Relaxed surfaces of InGaO3 (P63/mmc)

Miller indices refer to the conventional cell with roughly a = 3.3 Å, c = 12.0 Å. A slab's termination, or an adsorbate's site, needn't be the most stable one. Unless it was free, the lattice is the bulk crystal's, which may come from another functional.

A (10-10) slab (8 Ga, 8 In and 24 O atoms), relaxed in r2SCAN:
40
Lattice="3.3209 0 0 0 12.0449 0 0 0 24.8853" pbc="T T F"
O 0 7.227 7.087
O 0 10.841 7.087
Ga 0 9.034 7.464
O 1.66 3.011 8.123
In 1.66 6.233 8.116
In 1.66 11.834 8.116
O 1.66 9.034 8.36
O 0 0.893 8.925
Ga 0 3.011 8.869
O 0 5.129 8.925
O 1.66 7.102 10.127
O 1.66 10.965 10.127
Ga 1.66 9.034 10.279
O 0 3.011 10.838
In 0 0.032 10.988
In 0 5.99 10.988
O 0 9.034 11.175
Ga 1.66 3.011 11.783
O 1.66 1.052 11.917
O 1.66 4.97 11.917
O 0 7.075 12.968
O 0 10.993 12.968
Ga 0 9.034 13.102
O 1.66 3.011 13.71
In 1.66 6.054 13.897
In 1.66 12.013 13.897
O 1.66 9.034 14.047
Ga 0 3.011 14.606
O 0 1.08 14.758
O 0 4.943 14.758
O 1.66 6.915 15.96
Ga 1.66 9.034 16.016
O 1.66 11.152 15.96
O 0 3.011 16.526
In 0 0.21 16.77
In 0 5.812 16.77
O 0 9.034 16.763
Ga 1.66 3.011 17.421
O 1.66 1.204 17.798
O 1.66 4.818 17.798

A (10-12) slab (8 Ga, 8 In and 24 O atoms), relaxed in r2SCAN:
40
Lattice="3.3209 0 0 0 13.3478 0 0 0 24.7639" pbc="T T F"
O 0 9.107 7.136
O 0 13.326 7.392
Ga 1.66 0.157 8.066
O 1.66 4.566 8.056
In 1.66 9.511 8.17
In 0 3.335 8.663
O 1.66 1.926 8.837
Ga 1.66 6.008 9.194
O 1.66 12.409 9.646
O 1.66 7.757 9.669
O 0 10.134 9.711
O 0 5.521 9.98
Ga 0 11.916 10.427
O 0 3.081 10.823
In 0 8.448 11.017
In 1.66 1.709 11.116
O 0 0.356 11.426
Ga 0 4.809 11.76
O 0 11.114 12.201
O 1.66 8.895 12.345
O 0 6.646 12.419
O 1.66 4.428 12.562
Ga 1.66 10.732 13.004
O 1.66 1.838 13.338
In 0 0.484 13.648
In 1.66 7.093 13.747
O 1.66 12.461 13.94
Ga 1.66 3.626 14.337
O 1.66 10.021 14.784
O 0 3.132 15.118
O 1.66 5.407 15.052
O 0 7.784 15.095
Ga 0 9.534 15.569
O 0 0.268 15.927
In 1.66 12.207 16.1
In 0 6.031 16.594
Ga 0 2.037 16.698
O 0 10.976 16.708
O 1.66 2.215 17.372
O 1.66 6.435 17.627

A (10-11) slab (16 Ga, 16 In and 48 O atoms), relaxed in r2SCAN:
80
Lattice="6.6418 0 0 1.6605 12.3835 0 0 0 25.5294" pbc="T T F"
In 6.647 0.638 7.587
O 1.712 7.233 7.815
O 6.652 2.797 7.863
O 4.917 7.218 7.87
O 3.322 3.432 7.971
O 1.837 0.832 8.304
O 4.809 0.86 8.289
O 1.639 10.814 8.478
In 3.319 5.846 8.574
Ga 1.672 8.939 8.564
Ga 1.719 2.857 8.683
Ga 4.935 2.867 8.68
In 6.652 6.242 8.716
Ga 4.94 8.88 8.658
O 4.999 10.68 8.721
O 1.527 4.82 9.228
O 5.129 4.808 9.214
O 6.674 8.613 9.451
O 3.262 8.77 9.506
In 3.392 11.645 9.808
In 6.567 11.69 9.796
O 1.672 2.358 10.553
O 4.972 2.364 10.562
O 3.339 6.448 10.752
O 6.638 0.105 10.886
O 6.624 6.491 10.899
O 3.323 0.103 11.036
Ga 3.312 8.321 11.341
Ga 3.317 2.033 11.434
Ga 6.647 2.04 11.408
In 4.988 5.141 11.377
In 1.657 5.176 11.387
Ga 6.649 8.352 11.37
O 3.313 10.283 11.601
O 6.653 10.275 11.578
O 3.313 3.937 12.021
O 6.652 3.919 12.041
O 1.674 8.169 12.252
O 4.966 8.254 12.288
In 1.665 11.095 12.739
In 4.977 11 12.79
O 6.657 1.458 13.241
O 3.308 1.542 13.278
O 1.669 5.775 13.509
O 4.971 5.793 13.489
O 3.329 11.812 13.928
O 6.63 11.82 13.951
In 3.325 4.535 14.142
Ga 1.664 7.678 14.095
Ga 4.976 7.672 14.121
Ga 1.67 1.391 14.188
Ga 4.974 1.36 14.159
In 6.636 4.57 14.152
O 1.658 9.608 14.494
O 4.999 3.221 14.631
O 4.985 9.607 14.644
O 1.642 3.264 14.778
O 6.651 7.347 14.967
O 3.31 7.354 14.976
In 6.717 10.406 15.733
In 3.25 10.451 15.721
O 1.719 0.942 16.023
O 4.949 1.098 16.079
O 3.454 4.891 16.302
O 6.494 4.904 16.315
In 4.971 3.47 16.813
Ga 6.688 6.844 16.849
Ga 3.262 6.854 16.846
O 1.642 11.415 16.808
Ga 6.683 0.831 16.871
Ga 3.309 0.773 16.965
In 1.662 3.865 16.955
O 5.003 11.281 17.051
O 3.144 8.88 17.225
O 6.814 8.852 17.241
O 1.66 6.279 17.559
O 3.269 2.479 17.715
O 6.706 2.493 17.659
O 4.971 6.915 17.666
In 4.976 9.074 17.943

A (21-30) slab (20 Ga, 20 In and 60 O atoms), relaxed in r2SCAN:
100
Lattice="8.7863 0 0 0 12.0449 0 0 0 24.8479" pbc="T T F"
O 0.769 7.15 7.121
O 0.769 10.917 7.121
Ga 0.978 9.034 7.447
O 2.247 3.011 7.525
In 2.465 0.022 7.647
In 2.465 6 7.647
O 2.775 9.034 7.604
O 4.229 1.115 7.782
O 4.229 4.907 7.782
Ga 3.984 3.011 8.022
O 6.348 7.226 8.193
O 6.348 10.841 8.193
O 8.049 3.011 8.514
Ga 6.435 9.034 8.529
In 8.177 6.268 8.633
In 8.177 11.8 8.633
O 8.359 9.034 8.744
Ga 1.032 3.011 8.892
O 1.117 0.961 8.981
O 1.117 5.062 8.981
O 3.183 7.043 9.375
Ga 3.245 9.034 9.385
O 3.183 11.025 9.375
In 5.051 0.011 9.571
O 4.98 3.011 9.644
In 5.051 6.011 9.571
O 5.073 9.034 9.829
Ga 6.886 3.011 9.894
O 6.902 0.964 9.96
O 6.902 5.059 9.96
O 0.043 7.109 10.528
O 0.043 10.958 10.528
Ga 0.118 9.034 10.592
O 1.821 3.011 10.713
In 1.901 0.03 10.823
In 1.901 5.992 10.823
O 2 9.034 10.854
O 3.776 1.061 11.109
Ga 3.722 3.011 11.102
O 3.776 4.961 11.109
O 5.645 7.076 11.521
O 5.645 10.992 11.521
Ga 5.673 9.034 11.637
O 7.468 3.011 11.742
In 7.503 0 11.89
In 7.503 6.023 11.89
O 7.558 9.034 11.949
O 0.596 1.053 12.226
Ga 0.558 3.011 12.159
O 0.596 4.969 12.226
O 2.542 7.076 12.622
O 2.542 10.992 12.622
Ga 2.58 9.034 12.689
O 4.367 3.011 12.899
In 4.421 0 12.958
In 4.421 6.022 12.958
O 4.456 9.034 13.106
Ga 6.251 3.011 13.211
O 6.279 1.053 13.327
O 6.279 4.969 13.327
O 8.149 7.083 13.739
Ga 8.203 9.034 13.746
O 8.149 10.984 13.739
O 1.138 3.011 13.994
In 1.237 6.053 14.025
In 1.237 12.014 14.025
O 1.317 9.034 14.135
O 3.095 1.087 14.32
Ga 3.02 3.011 14.256
O 3.095 4.935 14.32
O 5.022 6.986 14.887
O 5.022 11.081 14.887
O 6.851 3.011 15.018
Ga 5.038 9.034 14.954
O 6.944 9.034 15.204
In 6.873 6.034 15.277
In 6.873 12.033 15.277
O 8.741 1.02 15.473
Ga 8.679 3.011 15.463
O 8.741 5.002 15.473
O 2.02 6.983 15.867
O 2.02 11.084 15.867
Ga 2.106 9.034 15.955
O 3.565 3.011 16.104
In 3.747 0.245 16.215
In 3.747 5.777 16.215
Ga 5.489 3.011 16.319
O 3.876 9.034 16.334
O 5.576 1.204 16.655
O 5.576 4.818 16.655
Ga 7.94 9.034 16.826
O 7.695 7.138 17.066
O 7.695 10.93 17.066
O 0.363 3.011 17.244
In 0.673 6.045 17.201
In 0.673 12.023 17.201
O 0.891 9.034 17.323
Ga 2.16 3.011 17.4
O 2.369 1.128 17.726
O 2.369 4.894 17.726
